Relaxed structures from a DFT study of H at the coincidence interface of Cu(111) with Al-terminated wurtzite AlN(0001)

They can include metastable forms and reference structures, such as a clean host or a free molecule. Learned potentials proposed many of the starting structures, and made any amorphous part.

A slab (Al36Cu91HN36), relaxed in r2SCAN with the first 31 atoms held:
164
Lattice="8.849 2.1896 0 -6.3207 6.5687 0 0 0 35.53" pbc="T T F"
Al -0.415 1.694 14.159
Al 2.531 2.423 14.184
Al 5.483 3.157 14.184
Al -2.521 3.886 14.184
Al 0.422 4.619 14.184
Al 3.371 5.346 14.184
Al -4.636 6.073 14.159
Al -1.685 6.801 14.184
Al 1.267 7.539 14.159
N 2.531 8.751 14.692
N -2.099 2.185 14.769
N 0.847 2.913 14.765
N 3.795 3.642 14.85
N 1.684 5.836 14.769
N 4.637 6.56 14.765
N -3.369 7.286 14.769
N -0.42 8.023 14.765
N -1.261 5.102 14.871
Cu 2.531 8.751 16.649
Cu 6.308 2.038 16.653
Cu -1.423 2.163 16.673
Cu 3.805 2.225 16.668
Cu 1.149 2.268 16.653
Cu -0.071 4.347 16.747
Cu 2.562 4.343 16.668
Cu -2.511 4.448 16.747
Cu 5.018 4.36 16.668
Cu 1.365 6.431 16.673
Cu -1.203 6.511 16.747
Cu 3.928 6.621 16.653
Cu -3.726 6.712 16.673
Al 0.844 2.91 6.504
Al 3.795 3.642 6.502
Al -1.261 5.101 6.501
Al 4.637 6.562 6.504
Al -0.417 8.02 6.504
Al 2.531 8.75 6.513
Al 6.746 4.371 6.877
Al 1.688 5.832 6.879
Al -3.37 7.289 6.875
N -0.398 1.69 7.237
N 2.526 2.445 7.229
N 5.466 3.14 7.229
N -2.531 3.905 7.229
N 0.408 4.6 7.231
N 3.394 5.338 7.231
N -4.647 6.058 7.237
N -1.663 6.798 7.229
N 1.26 7.554 7.238
Al -0.396 1.69 9.165
Al 2.526 2.448 9.156
Al 5.464 3.139 9.156
Al -2.532 3.908 9.156
Al 0.408 4.597 9.157
Al 3.396 5.338 9.158
Al -4.649 6.057 9.166
Al -1.66 6.799 9.156
Al 1.26 7.557 9.167
N 6.742 4.373 9.715
N 1.688 5.828 9.716
N -3.366 7.292 9.716
N 0.849 2.914 9.766
N 3.795 3.641 9.761
N -1.262 5.101 9.762
N 4.639 6.557 9.766
N -0.422 8.022 9.766
N 2.531 8.751 9.763
Al 0.849 2.914 11.679
Al 3.795 3.642 11.669
Al 6.743 4.375 11.658
Al -1.262 5.101 11.669
Al 1.686 5.828 11.659
Al 4.638 6.558 11.679
Al -3.365 7.291 11.658
Al -0.422 8.023 11.679
Al 2.531 8.751 11.677
N -0.423 1.701 12.238
N -4.625 6.075 12.238
N 1.264 7.528 12.238
N 2.539 2.424 12.262
N 5.478 3.163 12.262
N -2.521 3.887 12.264
N 0.421 4.618 12.264
N 3.368 5.339 12.262
N -1.684 6.8 12.264
Cu 5.04 1.445 18.732
Cu -0.02 1.452 18.685
Cu 2.5 1.49 18.713
Cu 3.796 3.642 18.736
Cu 6.307 3.594 18.712
Cu 1.269 3.662 18.732
Cu -5.041 5.849 18.686
Cu 2.58 5.839 18.712
Cu 5.076 5.817 18.73
Cu 1.279 8 18.685
Cu -1.273 3.618 18.765
Cu 0.029 5.832 18.766
Cu -2.54 5.852 18.765
Cu 1.261 0.716 20.78
Cu -2.529 2.894 20.803
Cu 0.004 2.902 20.801
Cu 2.528 2.91 20.801
Cu 5.056 2.905 20.803
Cu 7.588 2.902 20.78
Cu -3.794 5.091 20.8
Cu -1.263 5.096 20.809
Cu 1.278 5.1 20.807
Cu 3.798 5.095 20.801
Cu -2.534 7.293 20.805
Cu 0.003 7.291 20.799
Cu 2.533 7.288 20.781
Cu 2.526 8.742 22.849
Cu -1.269 2.171 22.861
Cu 1.264 2.171 22.854
Cu 3.79 2.173 22.863
Cu 6.321 2.176 22.858
Cu -2.529 4.356 22.866
Cu -0.001 4.362 22.862
Cu 2.529 4.361 22.866
Cu 5.056 4.364 22.871
Cu 3.788 6.55 22.856
Cu -3.797 6.551 22.853
Cu -1.267 6.552 22.863
Cu 1.263 6.554 22.86
Cu -0.007 1.446 24.916
Cu 2.523 1.442 24.919
Cu 5.054 1.446 24.921
Cu -1.264 3.63 24.936
Cu 1.258 3.633 24.921
Cu 3.791 3.634 24.927
Cu 6.311 3.631 24.937
Cu -5.062 5.821 24.916
Cu -2.535 5.82 24.919
Cu -0.006 5.824 24.925
Cu 2.524 5.821 24.927
Cu 5.051 5.83 24.938
Cu 1.261 8.016 24.922
Cu 1.255 0.708 26.968
Cu -2.535 2.898 26.979
Cu 0.011 2.887 27.005
Cu 2.52 2.898 26.971
Cu 5.032 2.888 27.007
Cu 7.58 2.901 26.977
Cu -3.801 5.109 27.005
Cu -1.276 5.087 26.976
Cu 1.253 5.087 26.979
Cu 3.787 5.085 26.98
Cu -2.534 7.277 26.968
Cu -0.006 7.281 26.979
Cu 2.523 7.275 26.978
Cu -1.272 2.167 29.021
Cu 6.309 2.168 29.021
Cu -2.535 4.356 29.021
Cu -0.005 4.35 29.021
Cu 2.522 4.378 29.008
Cu 5.051 4.358 29.023
Cu -1.252 6.533 29.006
Cu 1.257 6.546 29.021
Cu 3.789 6.551 29.022
Cu 2.502 8.726 29.006
Cu 1.26 2.163 29.072
Cu 3.782 2.165 29.072
Cu -3.798 6.55 29.07
H 2.522 1.436 30.002

A slab (Al36Cu91HN36), relaxed in r2SCAN with the first 31 atoms held:
164
Lattice="8.849 2.1896 0 -6.3207 6.5687 0 0 0 35.53" pbc="T T F"
Al -0.415 1.694 14.159
Al 2.531 2.423 14.184
Al 5.483 3.157 14.184
Al -2.521 3.886 14.184
Al 0.422 4.619 14.184
Al 3.371 5.346 14.184
Al -4.636 6.073 14.159
Al -1.685 6.801 14.184
Al 1.267 7.539 14.159
N 2.531 8.751 14.692
N -2.099 2.185 14.769
N 0.847 2.913 14.765
N 3.795 3.642 14.85
N 1.684 5.836 14.769
N 4.637 6.56 14.765
N -3.369 7.286 14.769
N -0.42 8.023 14.765
N -1.261 5.102 14.871
Cu 2.531 8.751 16.649
Cu 6.308 2.038 16.653
Cu -1.423 2.163 16.673
Cu 3.805 2.225 16.668
Cu 1.149 2.268 16.653
Cu -0.071 4.347 16.747
Cu 2.562 4.343 16.668
Cu -2.511 4.448 16.747
Cu 5.018 4.36 16.668
Cu 1.365 6.431 16.673
Cu -1.203 6.511 16.747
Cu 3.928 6.621 16.653
Cu -3.726 6.712 16.673
Al 0.844 2.911 6.503
Al 3.795 3.643 6.501
Al -1.261 5.102 6.5
Al 4.637 6.563 6.503
Al -0.417 8.021 6.503
Al 2.531 8.751 6.512
Al 6.747 4.372 6.876
Al 1.688 5.833 6.878
Al -3.37 7.29 6.875
N -0.398 1.691 7.236
N 2.526 2.446 7.228
N 5.466 3.141 7.228
N -2.531 3.906 7.229
N 0.409 4.601 7.229
N 3.394 5.339 7.23
N -4.647 6.059 7.236
N -1.663 6.799 7.229
N 1.261 7.556 7.237
Al -0.396 1.69 9.165
Al 2.526 2.448 9.156
Al 5.464 3.14 9.156
Al -2.532 3.908 9.156
Al 0.408 4.598 9.156
Al 3.396 5.338 9.157
Al -4.649 6.058 9.165
Al -1.66 6.799 9.156
Al 1.26 7.558 9.166
N 6.742 4.373 9.715
N 1.688 5.829 9.715
N -3.366 7.293 9.715
N 0.849 2.914 9.765
N 3.795 3.642 9.761
N -1.261 5.102 9.761
N 4.638 6.558 9.766
N -0.422 8.023 9.765
N 2.531 8.751 9.763
Al 0.849 2.914 11.678
Al 3.795 3.642 11.669
Al 6.743 4.375 11.657
Al -1.261 5.102 11.669
Al 1.686 5.829 11.658
Al 4.638 6.558 11.679
Al -3.365 7.291 11.658
Al -0.422 8.023 11.678
Al 2.531 8.751 11.676
N -0.423 1.702 12.238
N -4.625 6.076 12.238
N 1.264 7.528 12.237
N 2.539 2.424 12.262
N 5.478 3.163 12.262
N -2.521 3.887 12.264
N 0.421 4.618 12.264
N 3.369 5.339 12.262
N -1.684 6.801 12.264
Cu 5.039 1.443 18.73
Cu -0.021 1.45 18.685
Cu 2.498 1.49 18.712
Cu 3.795 3.641 18.737
Cu 6.307 3.594 18.713
Cu 1.269 3.662 18.732
Cu 2.58 5.837 18.714
Cu 5.076 5.817 18.731
Cu -5.041 5.851 18.686
Cu 1.276 8 18.686
Cu -1.273 3.617 18.764
Cu 0.028 5.833 18.766
Cu -2.54 5.852 18.766
Cu 1.262 0.716 20.784
Cu -2.53 2.894 20.805
Cu 0.004 2.901 20.798
Cu 2.529 2.907 20.802
Cu 5.053 2.901 20.802
Cu 7.587 2.901 20.782
Cu -3.795 5.091 20.8
Cu -1.263 5.093 20.809
Cu 1.275 5.097 20.806
Cu 3.797 5.093 20.803
Cu -2.536 7.293 20.806
Cu -0.001 7.29 20.8
Cu 2.532 7.287 20.776
Cu 2.525 8.739 22.845
Cu -1.268 2.169 22.859
Cu 1.263 2.169 22.859
Cu 3.788 2.171 22.874
Cu 6.316 2.175 22.858
Cu -2.532 4.358 22.865
Cu -0.001 4.358 22.864
Cu 2.526 4.356 22.866
Cu 5.052 4.357 22.867
Cu -3.796 6.55 22.857
Cu 3.786 6.55 22.855
Cu -1.27 6.55 22.865
Cu 1.261 6.552 22.854
Cu -0.007 1.439 24.919
Cu 2.517 1.439 24.93
Cu 5.053 1.439 24.931
Cu -1.271 3.63 24.928
Cu 1.256 3.631 24.933
Cu 3.786 3.634 24.938
Cu 6.316 3.631 24.933
Cu -5.061 5.822 24.913
Cu -2.538 5.819 24.93
Cu -0.005 5.822 24.923
Cu 2.519 5.815 24.917
Cu 5.046 5.822 24.925
Cu 1.254 8.014 24.912
Cu 2.517 7.274 26.943
Cu 1.244 0.695 26.994
Cu -2.54 2.896 26.979
Cu -0.011 2.893 26.978
Cu 2.517 2.893 26.981
Cu 5.047 2.895 26.981
Cu 7.582 2.886 26.995
Cu -3.816 5.083 26.995
Cu -1.274 5.085 26.978
Cu 1.257 5.094 26.995
Cu 3.777 5.097 26.997
Cu -2.538 7.274 26.978
Cu 0.003 7.272 26.993
Cu -1.272 2.163 29.018
Cu 1.247 2.156 29.02
Cu 3.782 2.163 29.024
Cu 6.29 2.179 29.02
Cu 2.514 4.325 29.02
Cu -2.541 4.35 29.017
Cu -0.013 4.354 29.017
Cu 5.044 4.361 29.021
Cu -1.266 6.54 29.017
Cu -3.779 6.553 29.019
Cu 1.262 6.546 29.069
Cu 3.773 6.547 29.072
Cu 2.518 8.72 29.07
H 2.514 7.271 30.016

A slab (Al36Cu91HN36), relaxed in r2SCAN with the first 31 atoms held:
164
Lattice="8.849 2.1896 0 -6.3207 6.5687 0 0 0 35.53" pbc="T T F"
Al -0.415 1.694 14.159
Al 2.531 2.423 14.184
Al 5.483 3.157 14.184
Al -2.521 3.886 14.184
Al 0.422 4.619 14.184
Al 3.371 5.346 14.184
Al -4.636 6.073 14.159
Al -1.685 6.801 14.184
Al 1.267 7.539 14.159
N 2.531 8.751 14.692
N -2.099 2.185 14.769
N 0.847 2.913 14.765
N 3.795 3.642 14.85
N 1.684 5.836 14.769
N 4.637 6.56 14.765
N -3.369 7.286 14.769
N -0.42 8.023 14.765
N -1.261 5.102 14.871
Cu 2.531 8.751 16.649
Cu 6.308 2.038 16.653
Cu -1.423 2.163 16.673
Cu 3.805 2.225 16.668
Cu 1.149 2.268 16.653
Cu -0.071 4.347 16.747
Cu 2.562 4.343 16.668
Cu -2.511 4.448 16.747
Cu 5.018 4.36 16.668
Cu 1.365 6.431 16.673
Cu -1.203 6.511 16.747
Cu 3.928 6.621 16.653
Cu -3.726 6.712 16.673
Al 0.844 2.912 6.504
Al 3.795 3.643 6.502
Al -1.261 5.102 6.501
Al 4.638 6.563 6.504
Al -0.417 8.021 6.504
Al 2.531 8.751 6.513
Al 6.746 4.372 6.876
Al 1.688 5.833 6.877
Al -3.369 7.29 6.878
N -0.398 1.691 7.237
N 2.526 2.446 7.229
N 5.466 3.141 7.229
N -2.531 3.906 7.23
N 0.409 4.601 7.23
N 3.394 5.34 7.23
N -4.647 6.059 7.236
N -1.662 6.799 7.23
N 1.261 7.555 7.237
Al -0.396 1.69 9.166
Al 2.526 2.449 9.157
Al 5.464 3.14 9.157
Al -2.532 3.908 9.156
Al 0.408 4.598 9.156
Al 3.396 5.339 9.157
Al -4.649 6.058 9.166
Al -1.66 6.799 9.156
Al 1.26 7.557 9.166
N 6.742 4.373 9.716
N 1.689 5.829 9.716
N -3.366 7.293 9.715
N 0.849 2.915 9.766
N 3.795 3.642 9.761
N -1.261 5.102 9.762
N 4.639 6.558 9.766
N -0.422 8.023 9.766
N 2.531 8.751 9.763
Al 0.849 2.914 11.678
Al 3.795 3.642 11.669
Al 6.743 4.375 11.658
Al -1.261 5.102 11.669
Al 1.686 5.829 11.658
Al 4.638 6.558 11.679
Al -3.365 7.291 11.658
Al -0.422 8.023 11.678
Al 2.531 8.751 11.676
N -0.423 1.702 12.238
N -4.625 6.076 12.237
N 1.264 7.528 12.237
N 2.539 2.424 12.262
N 5.478 3.163 12.262
N -2.521 3.887 12.264
N 0.421 4.618 12.264
N 3.369 5.339 12.262
N -1.684 6.801 12.264
Cu 5.043 1.443 18.732
Cu -0.019 1.451 18.685
Cu 2.499 1.49 18.714
Cu 3.796 3.641 18.737
Cu 6.308 3.593 18.712
Cu 1.27 3.662 18.732
Cu 2.581 5.839 18.712
Cu 5.078 5.817 18.731
Cu -5.041 5.851 18.685
Cu 1.28 7.999 18.686
Cu -1.271 3.617 18.765
Cu 0.029 5.832 18.767
Cu -2.538 5.85 18.767
Cu 1.262 0.716 20.784
Cu -2.526 2.891 20.805
Cu 0.007 2.9 20.799
Cu 2.53 2.909 20.804
Cu 5.059 2.903 20.803
Cu 7.59 2.901 20.78
Cu -3.794 5.091 20.799
Cu -1.26 5.093 20.811
Cu 1.28 5.099 20.805
Cu 3.8 5.094 20.802
Cu -2.533 7.292 20.802
Cu 0.005 7.289 20.799
Cu 2.536 7.287 20.78
Cu -1.262 2.168 22.864
Cu 1.265 2.171 22.858
Cu 3.793 2.171 22.864
Cu 6.325 2.173 22.859
Cu -2.529 4.355 22.862
Cu 0.005 4.358 22.863
Cu 2.53 4.361 22.869
Cu 5.057 4.36 22.868
Cu 3.791 6.549 22.86
Cu -3.795 6.55 22.854
Cu -1.264 6.55 22.86
Cu 1.268 6.552 22.86
Cu 2.527 8.739 22.851
Cu 0.002 1.438 24.926
Cu 2.523 1.444 24.917
Cu 5.061 1.443 24.918
Cu -1.264 3.634 24.929
Cu 1.265 3.63 24.933
Cu 3.792 3.629 24.931
Cu 6.316 3.631 24.93
Cu -5.058 5.822 24.92
Cu -2.532 5.815 24.915
Cu -0.003 5.821 24.922
Cu 2.527 5.821 24.929
Cu 5.053 5.823 24.933
Cu 1.263 8.009 24.927
Cu -2.532 7.274 26.945
Cu 1.273 0.703 26.994
Cu -2.533 2.894 26.979
Cu -0.004 2.895 26.978
Cu 2.531 2.886 26.998
Cu 5.046 2.885 26.996
Cu 7.583 2.895 26.977
Cu -3.793 5.096 26.994
Cu -1.272 5.097 26.992
Cu 1.259 5.086 26.979
Cu 3.787 5.083 26.981
Cu -0.014 7.273 26.995
Cu 2.525 7.274 26.979
Cu -1.267 2.163 29.021
Cu 1.239 2.178 29.021
Cu 6.343 2.175 29.02
Cu -2.534 4.327 29.018
Cu 5.047 4.348 29.02
Cu -0.006 4.36 29.018
Cu 2.527 4.353 29.02
Cu 1.26 6.54 29.018
Cu 3.788 6.545 29.019
Cu 2.534 8.729 29.018
Cu 3.79 2.153 29.071
Cu -3.786 6.547 29.07
Cu -1.275 6.547 29.069
H -2.531 7.273 30.015
